Relaxed structures from a DFT study of interstitial W in ScAl7N8 (Cm)

They can include metastable forms and reference structures, such as a clean host or a free molecule. Learned potentials proposed many of the starting structures, and made any amorphous part.

A periodic cell (Al28N32Sc4W, charge +6), relaxed in r2SCAN:
65
Lattice="-5.0116 6.3218 5.4805 5.0116 6.3218 -5.4805 -5.0257 6.3218 -5.484" pbc="T T T"
Al -0.747 10.992 -8.143
N -0.668 9.363 -7.387
Al -2.529 9.291 -7.262
N -0.563 12.625 -7.314
Al -2.466 12.733 -7.258
Sc -0.046 9.403 -5.471
Al -5.034 9.473 -5.454
N -3.106 9.467 -5.491
N 2.027 9.457 -5.533
N -3.01 12.618 -5.499
Al -0.021 12.553 -5.456
N -2.741 15.702 -5.515
Al -2.671 7.963 -4.574
Al -2.508 11.043 -4.586
N -0.726 7.608 -4.506
N -5.594 7.986 -4.506
Al 2.56 7.985 -4.534
N -5.659 10.962 -4.544
N -0.636 11.067 -4.532
Al -2.413 14.082 -4.525
N -5.761 14.217 -4.48
N -5.293 17.131 -4.496
Al -1.336 5.969 -3.805
N -2.79 4.722 -2.852
N -3.105 7.811 -2.761
Al -5.013 7.855 -2.756
N 1.896 7.874 -2.765
Al -5.021 11.008 -2.804
N -3.139 11.025 -2.798
Al 0.001 11.02 -2.774
Al -5.013 14.198 -2.789
N -3.103 14.233 -2.785
N 2.203 4.698 -2.678
Al 0.026 7.921 -2.708
Al 0.28 4.602 -2.548
N -0.679 6.228 -2.056
Al -7.483 9.45 -1.951
N -5.612 9.432 -1.988
Al -2.575 9.464 -1.961
Al -2.519 12.603 -2.011
N -0.652 12.581 -2.02
N -0.652 9.442 -1.882
Al -7.452 12.534 -1.869
N -5.544 12.592 -1.855
Al -2.378 3.059 -1.826
N -0.476 3.086 -1.825
Al -2.651 6.328 -1.702
Al -4.769 12.707 -0.19
Sc -0.518 12.631 -0.065
N -2.842 12.673 -0.066
N -3.115 6.245 0.044
Sc -0.06 6.308 -0.018
Sc -5.163 9.427 -0.031
N -2.861 9.446 -0.015
Al -0.859 9.352 -0.046
N -7.991 12.473 0.096
Al -2.505 4.679 0.93
W -8.402 10.816 0.884
Al -3.062 11.065 0.919
N -5.555 7.743 0.973
Al -2.614 7.771 1.022
N -4.999 11.223 1.036
Al -4.981 7.809 2.741
N -3.104 4.686 2.751
N -3.112 7.775 2.823

A periodic cell (Al56N64Sc8W, charge +4, atomic moments summing to 1.7 μB), relaxed in r2SCAN:
129
Lattice="-10.0372 -6.3218 -0.0035 10.0372 -6.3218 0.0035 0.0141 -6.3218 10.9645" pbc="T T T"
Al 0.049 -9.489 0.014
N 2.017 -9.493 0.013
Sc 0.032 -6.304 0.002
N 7.039 -6.321 0.01
N 2.127 -3.175 0.128
Al 2.597 -11.055 0.939
Al -2.445 -11.038 0.941
Al -2.443 -7.942 0.932
Al 2.574 -7.921 0.938
Al -7.358 -7.781 0.9
Al 2.758 -4.912 0.87
Al -2.659 -4.81 0.897
N -0.554 -10.994 0.978
N -0.558 -7.976 0.971
N -5.542 -7.791 0.989
N 4.479 -7.82 0.975
Al 7.48 -7.829 1.002
N 4.563 -4.862 0.975
N -5.496 -4.817 0.983
N -0.695 -4.618 1.009
N -0.596 -1.738 1.048
W 0.874 -3.327 1.72
N 1.971 -11.053 2.745
Al 0.056 -10.994 2.736
N -8.161 -7.975 2.711
Al -4.966 -7.903 2.744
N -3.087 -7.938 2.737
Al 0.041 -7.936 2.738
N 1.951 -7.909 2.748
N 2.026 -4.658 2.689
Al -4.951 -11.083 2.752
N -3.066 -11.072 2.75
Al 5.01 -7.861 2.757
N 6.94 -7.84 2.783
Al -4.989 -4.768 2.772
N -2.929 -4.788 2.796
Al -0.125 -14.036 2.868
Al -0.884 -4.857 2.855
N -0.616 -9.472 3.538
N -5.64 -6.34 3.527
N 4.365 -6.299 3.536
N -0.645 -3.125 3.465
Al -2.492 -9.506 3.642
Al 2.491 -6.327 3.643
Al -2.481 -12.576 3.703
Al 2.515 -12.617 3.655
N -0.56 -12.53 3.725
N -5.503 -9.482 3.667
Al 2.589 -9.479 3.672
N 4.541 -9.488 3.668
Al 7.411 -9.39 3.704
N -0.622 -6.415 3.717
Al -7.35 -9.479 3.768
Al -2.545 -6.506 3.768
N -2.974 -12.656 5.492
N 1.997 -12.651 5.492
Sc 4.947 -12.646 5.511
N -7.996 -9.488 5.489
Al -4.954 -9.49 5.528
N -3.015 -9.489 5.498
Sc -0.018 -9.483 5.487
N 2.06 -9.483 5.479
Al 5.031 -9.481 5.547
N 7.002 -9.48 5.517
N -3.022 -6.331 5.525
Al 0.029 -6.332 5.534
N 1.967 -6.317 5.481
Sc 4.99 -6.33 5.486
Sc -0.017 -3.177 5.476
Al 0.047 -12.629 5.558
Al -2.467 -14.206 6.444
Al 2.539 -14.249 6.442
Al -7.495 -11.058 6.429
Al -2.468 -11.098 6.411
Al 7.55 -11.085 6.45
Al 2.54 -11.033 6.444
Al -2.477 -7.888 6.427
Al 2.536 -7.922 6.435
N -0.574 -14.144 6.463
N -0.588 -11.162 6.482
N -5.62 -10.971 6.451
N 4.419 -10.963 6.494
N -5.625 -8.018 6.459
N 4.416 -7.994 6.482
N -0.599 -7.804 6.471
N -0.6 -4.834 6.461
N -3.076 -14.255 8.238
Al 0.038 -14.217 8.236
N 1.943 -14.217 8.239
N -8.097 -11.085 8.228
Al -5.025 -11.074 8.204
N -3.123 -11.095 8.204
Al 0.023 -11.098 8.224
Al 5.056 -11.041 8.243
Al -5.023 -7.909 8.207
N -3.125 -7.886 8.21
Al 0.023 -7.877 8.212
Al 5.051 -7.932 8.231
Al 0.034 -4.76 8.229
N 1.923 -11.075 8.266
N 6.962 -11.046 8.252
N 1.921 -7.906 8.264
Al -2.561 -9.489 8.93
N -5.628 -9.492 9.016
N -0.639 -9.486 9.027
N 4.389 -9.485 9.048
N -0.616 -6.329 9.041
Al -2.413 -15.81 9.135
N -0.499 -15.811 9.142
Al 2.513 -15.814 9.114
N -5.545 -12.657 9.134
Al -2.503 -12.67 9.096
Al 2.595 -12.66 9.115
Al -7.452 -12.644 9.115
N -0.618 -12.649 9.054
N 4.506 -12.645 9.141
Al 7.539 -12.638 9.107
Al 2.518 -9.491 9.125
Al -0.873 -9.467 10.811
Sc -4.963 -15.798 10.95
Al -4.967 -12.653 10.947
N 2.112 -12.687 10.947
Sc -4.988 -9.464 10.917
N -2.814 -9.467 10.919
N -2.906 -15.811 10.958
N -3.031 -12.68 10.952
Al 5.115 -12.663 10.953
N -7.93 -12.614 10.957
Sc 0.034 -6.341 10.953

A periodic cell (Al56N64Sc8W, charge +2, atomic moments summing to 1.7 μB), relaxed in r2SCAN:
129
Lattice="-10.0372 -6.3218 -0.0035 10.0372 -6.3218 0.0035 0.0141 -6.3218 10.9645" pbc="T T T"
N -3.006 -9.483 0.002
Al 0.003 -9.483 0.024
N 1.964 -9.483 0.014
Al -4.973 -6.294 0.002
N -3.047 -6.329 0.006
Sc 0.01 -6.307 0.011
Al 5.064 -6.35 0.005
N 6.99 -6.316 0.008
Sc 4.92 -3.161 0.017
Sc 0.009 -0.015 0.011
N 2.406 -3.16 0.094
Al -2.5 -11.032 0.942
Al 2.556 -11.042 0.942
Al -2.5 -7.934 0.942
Al 2.556 -7.924 0.942
Al -7.324 -7.753 0.914
Al 2.713 -4.89 0.917
N -0.602 -10.983 0.982
N -0.603 -7.982 0.982
N 4.461 -7.844 0.986
Al 7.461 -7.819 1.011
N -5.502 -7.739 1.013
N 4.535 -4.905 1.016
N -5.577 -4.799 0.982
Al -2.576 -4.825 1.008
N -0.693 -4.692 1.075
N -0.693 -1.631 1.074
W 0.833 -3.162 1.522
Al 0.012 -11.003 2.742
Al 0.012 -7.963 2.742
N -8.154 -7.887 2.718
N 1.883 -4.758 2.721
Al -4.976 -11.09 2.771
N -3.089 -11.067 2.769
Al 5.006 -11.079 2.773
N 1.924 -11.038 2.753
Al -4.977 -7.876 2.772
N -3.089 -7.898 2.77
N 1.924 -7.928 2.752
Al 5.006 -7.887 2.773
N 6.926 -7.87 2.804
N -3.112 -4.773 2.801
Al -0.115 -14.027 2.879
Al -0.115 -4.939 2.88
N -0.588 -3.161 3.45
N -5.683 -6.325 3.549
N -5.57 -9.483 3.65
N -0.647 -9.483 3.556
Al 7.49 -9.483 3.645
N 4.355 -6.319 3.552
Al -2.504 -12.595 3.706
Al 2.483 -12.614 3.652
Al -7.461 -9.484 3.684
Al -2.522 -9.483 3.653
Al 2.558 -9.483 3.68
N 4.476 -9.483 3.679
Al -2.505 -6.37 3.706
Al 2.483 -6.353 3.652
N -0.59 -12.528 3.75
N -0.59 -6.438 3.75
N -3 -12.647 5.502
N 1.961 -12.633 5.502
Sc 4.966 -12.641 5.498
N -8.026 -9.483 5.467
Al -5.011 -9.483 5.513
N -3.059 -9.482 5.502
Sc -0.036 -9.483 5.493
N 2.035 -9.483 5.494
Al 5.042 -9.482 5.523
N 7.022 -9.482 5.495
Sc 9.988 -9.483 5.484
N -3.001 -6.317 5.502
N 1.961 -6.333 5.502
Sc 4.966 -6.324 5.497
Al 0.02 -12.614 5.568
Al 0.02 -6.352 5.569
Al -2.483 -14.204 6.439
Al 2.512 -14.24 6.425
Al -2.498 -11.085 6.419
Al 7.554 -11.082 6.442
Al -7.525 -11.048 6.422
Al 2.537 -11.034 6.447
Al -2.499 -7.879 6.419
Al 2.537 -7.931 6.447
N -0.595 -14.128 6.474
N -0.618 -11.147 6.495
N -5.65 -10.963 6.457
N 4.419 -10.963 6.481
N -5.65 -8.002 6.457
N 4.419 -8.001 6.48
N -0.618 -7.819 6.495
N -0.595 -4.837 6.473
Al -4.982 -14.243 8.229
N -3.081 -14.236 8.24
Al 0.013 -14.208 8.245
N 1.923 -14.21 8.237
Al 4.993 -14.227 8.213
N -8.115 -11.077 8.234
Al -5.044 -11.061 8.21
N -3.145 -11.082 8.211
Al 0.012 -11.083 8.235
N 6.957 -11.05 8.244
Al 5.055 -11.044 8.233
N -3.145 -7.884 8.211
Al 0.011 -7.882 8.235
Al 0.013 -4.756 8.244
N 1.916 -11.062 8.268
N 1.916 -7.903 8.267
N -5.648 -9.483 9.034
Al -2.573 -9.483 8.96
N -0.668 -9.483 9.025
N 4.423 -9.482 9.014
Al 2.492 -15.805 9.125
Al -7.466 -12.64 9.126
N -5.556 -12.649 9.14
Al -2.519 -12.649 9.116
N -0.635 -12.636 9.052
Al 2.572 -12.647 9.129
N 4.482 -12.638 9.143
Al 7.518 -12.638 9.119
Al 2.547 -9.482 9.14
N -0.635 -6.329 9.052
Al -2.464 -15.804 9.151
N -0.54 -15.804 9.15
Al -0.853 -9.483 10.839
Sc -4.96 -9.483 10.936
N -2.8 -9.483 10.942
N 2.101 -12.685 10.958
N -7.936 -12.602 10.955

A periodic cell (Al56N64Sc8W), relaxed in r2SCAN:
129
Lattice="-10.0372 -6.3218 -0.0035 10.0372 -6.3218 0.0035 0.0141 -6.3218 10.9645" pbc="T T T"
N -2.951 -9.481 0.001
Al 0.022 -9.492 0.034
N 1.97 -9.482 0.014
Al -4.981 -6.311 0.023
N -3.021 -6.31 0.015
Sc -0.029 -6.319 0.027
N 2.04 -6.315 0
Al 5.026 -6.317 0.026
N 6.974 -6.317 0.02
Al 0.036 -3.14 0.02
N 1.986 -3.144 0.01
Al -2.472 -11.07 0.913
Al 2.535 -11.075 0.934
Al -7.473 -7.881 0.94
Al -2.444 -7.914 0.945
Al 2.53 -7.883 0.937
Al 7.558 -7.904 0.944
Al -2.467 -4.686 0.905
Al 2.527 -4.744 0.933
N -0.594 -10.991 0.979
N -0.571 -8.015 1.006
N -5.588 -7.8 0.985
N 4.413 -7.801 0.984
N -5.629 -4.826 0.961
N 4.401 -4.827 0.966
N -0.592 -4.607 0.963
N -0.594 -1.66 0.982
N -3.166 -11.194 2.685
Al 0.028 -11.08 2.744
Al 4.985 -11.033 2.721
Al -9.999 -7.907 2.733
N -8.086 -7.908 2.748
Al -4.981 -7.866 2.742
N -3.067 -7.866 2.749
Al 5.032 -7.871 2.741
N 6.936 -7.87 2.748
Al 4.979 -4.791 2.721
Al 0.025 -4.657 2.716
N 1.94 -4.705 2.75
N -3.17 -4.603 2.668
N 1.944 -11.047 2.754
Al 0.063 -7.946 2.779
N 1.944 -7.916 2.752
Al -2.636 -9.695 3.542
N -0.723 -9.624 3.524
N -5.632 -6.298 3.533
Al -2.554 -6.066 3.518
N -0.641 -3.115 3.531
Al 2.514 -12.637 3.641
Al -7.449 -9.472 3.649
Al 7.518 -9.423 3.637
Al 2.482 -6.317 3.64
N 4.357 -6.327 3.55
N -0.617 -6.141 3.562
Al -2.434 -12.674 3.654
N -0.52 -12.666 3.659
N -5.518 -9.48 3.65
Al 2.589 -9.472 3.659
N 4.49 -9.459 3.658
W -1.565 -7.895 4.576
Al 0.037 -12.656 5.512
Sc -5.015 -12.634 5.471
N -2.943 -12.645 5.476
N 2.002 -12.643 5.497
Sc 5.022 -12.639 5.478
N -7.956 -9.479 5.472
Al -4.995 -9.479 5.513
N -3.042 -9.496 5.514
Sc 0.121 -9.514 5.492
N 2.18 -9.483 5.489
Al 5.046 -9.474 5.51
N 7.011 -9.477 5.496
Al 0.084 -6.362 5.515
N -2.948 -6.307 5.47
N 2.006 -6.321 5.506
Sc 0 -3.189 5.463
Al -2.453 -14.21 6.426
Al 2.555 -14.237 6.428
Al -2.429 -11.086 6.432
Al 2.587 -11.057 6.436
Al 7.593 -11.071 6.432
Al -7.479 -11.043 6.428
Al 2.588 -7.914 6.434
N -0.567 -14.157 6.466
N -0.57 -11.19 6.487
N -5.594 -10.966 6.471
N 4.467 -10.973 6.478
N -5.587 -7.99 6.482
N 4.469 -7.978 6.48
N -0.565 -4.86 6.473
N -0.682 -7.858 6.585
Al -2.587 -7.906 6.674
Al -4.964 -14.236 8.233
N -3.058 -14.239 8.241
Al 0.035 -14.212 8.232
N 1.945 -14.209 8.238
N -8.097 -11.087 8.234
Al 0.034 -11.085 8.236
N 1.945 -11.068 8.237
Al -4.981 -11.043 8.231
N -3.071 -11.044 8.243
Al 5.059 -11.041 8.238
N 6.968 -11.048 8.246
N 1.947 -7.886 8.239
Al 0.033 -4.774 8.231
Al 4.981 -14.235 8.275
Al 0.031 -7.897 8.254
N -3.165 -7.912 8.384
N -0.61 -12.653 9.043
N -5.672 -9.496 9.031
N 4.404 -9.474 9.027
N -0.635 -6.326 9.044
Al -2.423 -15.804 9.141
N -0.51 -15.813 9.145
Al 2.489 -15.814 9.125
Al -7.442 -12.645 9.134
N -5.524 -12.643 9.142
Al -2.492 -12.642 9.12
Al 2.561 -12.632 9.144
Al 2.52 -9.477 9.121
N 4.472 -12.625 9.154
Al 7.526 -12.624 9.166
Al -2.431 -9.495 9.17
N -0.52 -9.489 9.161
Sc 5.009 -15.793 10.96
N -7.949 -12.647 10.955
N -2.959 -9.461 10.96
Sc 5.026 -9.476 10.961
Sc 0.021 -6.324 10.959

A periodic cell (Al56N64Sc8W, charge +6), relaxed in r2SCAN:
129
Lattice="-10.0372 -6.3218 -0.0035 10.0372 -6.3218 0.0035 0.0141 -6.3218 10.9645" pbc="T T T"
Sc -0.038 -12.631 0.026
N 2.006 -9.471 0.015
Sc 5.014 -9.478 0.015
N -7.999 -6.311 0.016
Al 5.079 -6.311 0.027
N 7.034 -6.318 0.012
N 1.952 -3.161 0.031
Al 0.065 -9.478 0.054
Al -5.059 -6.321 0.099
N -3.113 -6.322 0.129
Al 0.021 -3.162 0.072
Al -2.475 -11.041 0.941
Al 2.571 -7.87 0.913
Al 7.564 -7.916 0.936
Al 2.572 -4.742 0.936
Al 2.535 -11.067 0.951
N -0.6 -10.946 0.989
N -0.584 -7.973 0.968
Al -7.509 -7.889 0.954
Al -2.465 -7.926 0.972
N -5.634 -7.822 0.996
N 4.448 -7.792 0.976
N -5.63 -4.819 1.004
N 4.456 -4.817 0.97
Al -2.478 -4.718 0.977
N -0.599 -4.677 0.969
N -0.598 -1.674 0.993
Al 0.011 -11.054 2.717
Al -4.988 -11.045 2.726
Al -4.988 -7.874 2.742
Al 0.026 -7.899 2.721
N 1.918 -7.891 2.715
Al 5.042 -7.882 2.725
Al -4.99 -4.757 2.746
Al 0.056 -4.71 2.714
N 1.947 -4.698 2.731
Al 0.045 -1.601 2.728
N -3.077 -11.07 2.774
N 1.902 -11.063 2.753
N -8.103 -7.893 2.759
N -3.07 -7.876 2.758
N 6.943 -7.901 2.772
N -3.085 -4.755 2.771
Al 2.516 -9.471 3.503
Al 7.579 -9.501 3.549
Al 2.494 -6.295 3.528
N 4.395 -6.303 3.501
N -0.598 -3.16 3.529
Al -2.459 -12.654 3.59
Al 2.551 -12.639 3.616
Al -7.463 -9.458 3.64
N -5.544 -9.465 3.649
Al -2.502 -9.456 3.598
N -0.604 -9.473 3.557
N 4.421 -9.47 3.611
N -5.618 -6.309 3.566
Al -2.4 -6.318 3.635
N -0.483 -6.303 3.632
N -0.564 -12.644 3.655
Al 0.145 -12.7 5.373
Sc 0.026 -9.662 5.42
Al 4.276 -9.564 5.442
N -3.015 -9.384 5.449
Al 0.059 -6.249 5.423
Sc -0.045 -15.764 5.475
N 1.993 -12.634 5.471
N 7.228 -9.594 5.468
N 2.233 -9.491 5.48
N -7.991 -9.435 5.472
Al -5.011 -9.395 5.456
N -2.799 -6.35 5.492
Sc -4.905 -6.3 5.465
N 2.142 -6.276 5.47
Sc 4.564 -6.294 5.455
N -3.054 -12.701 5.572
Al 2.593 -14.218 6.417
Al -7.49 -10.935 6.446
Al -2.72 -10.901 6.365
W 6.752 -8.09 6.396
Al -2.351 -7.882 6.418
N -0.198 -7.87 6.431
Al 1.918 -7.874 6.399
N -0.499 -14.056 6.519
N -0.743 -11.276 6.491
Al 2.545 -11.172 6.496
Al 7.7 -11.173 6.478
N 4.396 -11.028 6.498
N -5.542 -10.898 6.452
N 4.837 -8.111 6.474
N -5.567 -7.938 6.451
N -0.475 -4.838 6.476
Al -1.495 -12.776 7.283
N -2.902 -14.195 8.212
Al -9.938 -11.087 8.24
N -3.052 -11.122 8.213
Al 5.088 -11.062 8.23
N -8.046 -11.038 8.24
Al -5.005 -11.032 8.232
N 7.004 -11.034 8.227
Al -4.931 -7.91 8.206
N -2.985 -7.928 8.197
Al 0.185 -14.323 8.29
N 2.022 -14.207 8.251
N 1.9 -11.116 8.251
Al 0.055 -11.023 8.291
Al 0.078 -7.88 8.319
N 2.145 -7.879 8.256
Al 4.35 -7.922 8.284
N -0.729 -12.668 8.959
N 4.345 -9.551 9.033
N -5.574 -9.468 9.019
N -0.577 -6.324 9.015
Al 7.562 -12.652 9.136
N 4.559 -12.647 9.137
Al -2.35 -15.872 9.192
N -0.467 -15.834 9.161
Al 2.586 -15.787 9.152
Al 2.655 -12.664 9.165
N -5.543 -12.62 9.156
Al -7.481 -12.533 9.211
Al 2.476 -9.58 9.199
Al -2.415 -9.466 9.159
N -0.489 -9.471 9.152
Al -2.699 -12.6 9.354
Sc 0.019 -12.645 10.938
N 2.079 -12.627 10.948
Sc -5.001 -15.788 10.955
N -2.931 -15.786 10.952
N -2.931 -9.497 10.955

A periodic cell (Al56N64Sc8W, charge +1, atomic moments summing to 0.8 μB), relaxed in r2SCAN:
129
Lattice="-10.0372 -6.3218 -0.0035 10.0372 -6.3218 0.0035 0.0141 -6.3218 10.9645" pbc="T T T"
N -3.024 -9.483 0.003
Al -0.003 -9.483 0.027
N 1.96 -9.483 0.017
Al -4.997 -6.302 0.01
N -3.071 -6.332 0.004
Sc 0.018 -6.285 0.02
Al 5.041 -6.341 0.013
N 6.967 -6.313 0.008
N 2.482 -3.161 0.036
Sc 4.869 -3.161 0.015
Sc 0.017 -0.037 0.02
Al -2.511 -11.032 0.937
Al 2.552 -11.047 0.943
Al -2.511 -7.933 0.938
Al 2.552 -7.919 0.943
Al -7.37 -7.792 0.898
Al 2.667 -4.852 0.901
N -0.609 -10.987 0.979
N -0.609 -7.978 0.979
N 4.455 -7.848 0.99
Al 7.454 -7.816 1.01
N -5.528 -7.737 1.025
N 4.509 -4.906 1.028
N -5.583 -4.795 0.986
Al -2.583 -4.828 1.007
N -0.725 -4.706 1.071
N -0.724 -1.617 1.071
W 0.846 -3.161 1.573
Al 0.006 -11.008 2.738
Al 0.006 -7.958 2.738
Al -4.989 -11.092 2.77
N -3.096 -11.069 2.769
Al 5.001 -11.077 2.776
N 1.92 -11.037 2.755
N -8.137 -7.87 2.755
Al -4.99 -7.874 2.77
N -3.096 -7.896 2.77
N 1.919 -7.929 2.754
Al 5.002 -7.888 2.776
N 6.914 -7.874 2.807
N -3.124 -4.77 2.803
N 1.901 -4.775 2.758
Al -0.101 -14.041 2.867
Al -0.102 -4.925 2.867
N -0.594 -3.161 3.466
Al -2.529 -9.483 3.649
N -0.652 -9.483 3.553
Al 7.498 -9.483 3.643
N -5.677 -6.318 3.559
N 4.36 -6.326 3.562
Al -2.503 -12.601 3.7
Al 2.486 -12.618 3.652
N -0.591 -12.535 3.743
Al -7.462 -9.483 3.688
N -5.567 -9.483 3.66
Al 2.552 -9.483 3.677
N 4.468 -9.482 3.681
Al -2.504 -6.364 3.7
N -0.591 -6.43 3.743
Al 2.486 -6.348 3.651
N -2.994 -12.646 5.502
N 1.963 -12.63 5.506
Sc 4.972 -12.643 5.499
N -8.019 -9.483 5.48
Al -5.012 -9.483 5.515
N -3.057 -9.483 5.504
Sc -0.036 -9.483 5.49
N 2.035 -9.483 5.493
Al 5.042 -9.483 5.519
N 7.02 -9.483 5.497
Sc 9.997 -9.483 5.481
N -2.994 -6.319 5.502
N 1.962 -6.336 5.507
Sc 4.972 -6.322 5.499
Al 0.021 -12.617 5.562
Al 0.021 -6.349 5.562
Al -2.477 -14.204 6.437
Al 2.513 -14.238 6.428
Al -2.496 -11.085 6.422
Al 7.56 -11.082 6.441
Al -7.525 -11.049 6.425
Al 2.538 -11.036 6.444
Al -2.495 -7.88 6.422
Al 2.538 -7.929 6.444
N -0.592 -14.126 6.476
N -0.616 -11.147 6.494
N -5.648 -10.963 6.462
N 4.421 -10.965 6.474
N -5.648 -8.002 6.462
N 4.421 -8 6.474
N -0.616 -7.819 6.494
N -0.592 -4.839 6.476
Al -4.975 -14.241 8.222
N -3.075 -14.233 8.237
Al 0.011 -14.206 8.249
N 1.922 -14.21 8.24
Al 4.995 -14.228 8.218
N -8.116 -11.077 8.236
Al -5.043 -11.06 8.214
N -3.143 -11.079 8.214
Al 0.014 -11.081 8.238
N 6.963 -11.055 8.241
Al 5.062 -11.046 8.226
N -3.143 -7.887 8.214
Al 0.014 -7.885 8.238
Al 0.01 -4.759 8.249
N 1.918 -11.063 8.257
N 1.918 -7.903 8.257
N -5.651 -9.483 9.037
Al -2.565 -9.483 8.976
N -0.664 -9.483 9.032
N 4.443 -9.483 8.985
Al 2.489 -15.804 9.13
N -5.556 -12.651 9.135
Al -7.466 -12.644 9.127
Al -2.519 -12.647 9.124
N -0.636 -12.633 9.055
Al 2.571 -12.644 9.13
N 4.481 -12.637 9.139
Al 7.518 -12.641 9.128
Al 2.564 -9.483 9.129
N -0.636 -6.333 9.055
Al -2.474 -15.805 9.157
N -0.545 -15.804 9.151
N -7.927 -12.598 10.95
Sc -4.961 -9.483 10.941
N -2.808 -9.483 10.942
Al -0.832 -9.483 10.86
N 2.111 -12.69 10.952

A periodic cell (Al56N64Sc8W, charge +3, atomic moments summing to 2.6 μB), relaxed in r2SCAN:
129
Lattice="-10.0372 -6.3218 -0.0035 10.0372 -6.3218 0.0035 0.0141 -6.3218 10.9645" pbc="T T T"
Al 0.048 -9.491 0.02
N 2.018 -9.5 0.019
N -7.938 -6.31 -0.001
Sc 0.057 -6.298 0.015
N 7.042 -6.33 0.006
N 2.249 -3.201 0.109
Al 2.595 -11.07 0.945
Al -2.463 -11.041 0.942
Al -2.45 -7.946 0.932
Al 2.58 -7.92 0.944
Al -7.356 -7.823 0.902
Al 2.783 -4.886 0.905
Al -2.659 -4.821 0.902
N -0.564 -10.994 0.981
N -0.559 -7.976 0.973
N -5.532 -7.783 1.006
N 4.484 -7.834 0.981
Al 7.479 -7.831 1.009
N 4.604 -4.889 0.982
N -5.5 -4.822 0.989
N -0.738 -4.649 1
N -0.626 -1.715 1.05
W 0.824 -3.328 1.711
Al 0.052 -11.001 2.739
N -8.154 -7.97 2.724
N -3.079 -7.941 2.744
Al 0.044 -7.937 2.74
N 2.1 -4.693 2.696
Al -4.954 -11.096 2.761
N -3.06 -11.079 2.76
N 1.968 -11.063 2.75
Al -4.96 -7.906 2.753
N 1.954 -7.919 2.753
Al 5.012 -7.871 2.765
N 6.932 -7.846 2.79
Al -4.986 -4.775 2.778
N -2.939 -4.794 2.805
Al -0.111 -14.036 2.868
Al -0.865 -4.862 2.853
N -0.612 -9.475 3.544
N -5.634 -6.343 3.537
N -0.664 -3.123 3.475
Al -2.491 -9.512 3.646
Al 2.495 -6.315 3.636
N 4.381 -6.319 3.554
Al -2.48 -12.586 3.706
Al 2.517 -12.641 3.651
N -0.56 -12.534 3.733
Al -7.348 -9.513 3.735
N -5.487 -9.483 3.676
Al 2.587 -9.487 3.675
N 4.536 -9.499 3.673
Al 7.419 -9.395 3.705
N -0.623 -6.421 3.724
Al -2.543 -6.503 3.769
N -2.966 -12.663 5.499
N 2 -12.657 5.496
Sc 4.952 -12.654 5.515
N -7.981 -9.499 5.481
Al -4.954 -9.496 5.528
N -3.009 -9.496 5.505
Sc -0.014 -9.49 5.49
N 2.063 -9.493 5.485
Al 5.033 -9.489 5.548
N 7.001 -9.485 5.522
N -3.017 -6.337 5.531
Al 0.038 -6.338 5.535
N 1.972 -6.329 5.489
Sc 4.996 -6.338 5.494
Sc 0 -3.183 5.467
Al 0.052 -12.635 5.562
Al 2.542 -14.26 6.438
Al -2.457 -14.214 6.448
Al -7.49 -11.067 6.427
Al -2.463 -11.105 6.417
Al 7.557 -11.088 6.449
Al -2.472 -7.894 6.43
Al 2.541 -7.93 6.44
N -0.565 -14.154 6.467
N -0.583 -11.168 6.49
N -5.615 -10.978 6.457
Al 2.544 -11.043 6.451
N 4.424 -10.972 6.493
N -5.621 -8.025 6.464
N 4.421 -8.003 6.485
N -0.594 -7.811 6.474
N -0.593 -4.837 6.461
N -3.066 -14.257 8.241
Al 0.042 -14.221 8.244
N 1.948 -14.222 8.242
N -8.094 -11.09 8.231
Al -5.022 -11.083 8.209
N -3.119 -11.102 8.208
Al 0.031 -11.102 8.234
Al 5.065 -11.048 8.242
Al -5.019 -7.916 8.21
N -3.121 -7.893 8.21
Al 0.03 -7.886 8.218
Al 5.06 -7.939 8.233
Al 0.036 -4.765 8.231
N 1.93 -11.081 8.269
N 6.971 -11.056 8.25
N 1.926 -7.916 8.264
Al -2.562 -9.495 8.94
N -5.626 -9.499 9.019
N -0.641 -9.491 9.033
N 4.41 -9.493 9.032
N -0.611 -6.335 9.041
Al -2.42 -15.817 9.145
N -0.501 -15.817 9.147
Al 2.517 -15.82 9.119
Al -7.453 -12.656 9.121
N -5.545 -12.665 9.137
Al -2.497 -12.674 9.106
N -0.611 -12.654 9.064
Al 2.601 -12.661 9.128
N 4.512 -12.652 9.14
Al 7.544 -12.646 9.111
Al 2.53 -9.499 9.152
Al -0.874 -9.471 10.823
Sc -4.987 -9.474 10.923
N -2.823 -9.47 10.919
N -2.928 -15.813 10.961
Al -4.97 -12.66 10.956
N -3.042 -12.688 10.952
N 2.138 -12.683 10.959
Al 5.12 -12.675 10.956
Sc 5.026 -9.485 10.963
Sc 0.036 -6.345 10.96
